Relaxed crystal structures

Sc3TcC4 (Immm), relaxed in r2SCAN:
{"group": "Immm", "cell": {"a": 3.324, "b": 4.484, "c": 12.489}, "sites": [["Sc", "2a", 0, 0, 0], ["Sc", "4j", 0.5, 0, 0.3101], ["Tc", "2c", 0.5, 0.5, 0], ["C", "8l", 0, 0.3419, 0.3708]]}

Sc3MnC4 (Immm), no spin, relaxed in r2SCAN:
{"group": "Immm", "cell": {"a": 3.346, "b": 4.368, "c": 12.16}, "sites": [["Sc", "2a", 0, 0, 0], ["Sc", "4j", 0.5, 0, 0.3111], ["Mn", "2c", 0.5, 0.5, 0], ["C", "8l", 0, 0.3359, 0.3749]]}

Lu3MnC4 (Immm), relaxed in r2SCAN:
{"group": "Immm", "cell": {"a": 3.595, "b": 4.536, "c": 12.527}, "sites": [["Lu", "2a", 0, 0, 0], ["Lu", "4j", 0.5, 0, 0.3115], ["Mn", "2c", 0.5, 0.5, 0], ["C", "8l", 0, 0.3367, 0.3754]]}

LiSc3C4 (Immm), relaxed in r2SCAN:
{"group": "Immm", "cell": {"a": 3.281, "b": 4.593, "c": 12.394}, "sites": [["Sc", "2a", 0, 0, 0], ["Sc", "4j", 0.5, 0, 0.3139], ["Li", "2c", 0.5, 0.5, 0], ["C", "8l", 0, 0.3488, 0.3668]]}

Sc3ZnC4 (Immm), relaxed in r2SCAN:
{"group": "Immm", "cell": {"a": 3.395, "b": 4.507, "c": 12.213}, "sites": [["Sc", "2a", 0, 0, 0], ["Sc", "4j", 0.5, 0, 0.3131], ["Zn", "2c", 0.5, 0.5, 0], ["C", "8l", 0, 0.3432, 0.3688]]}
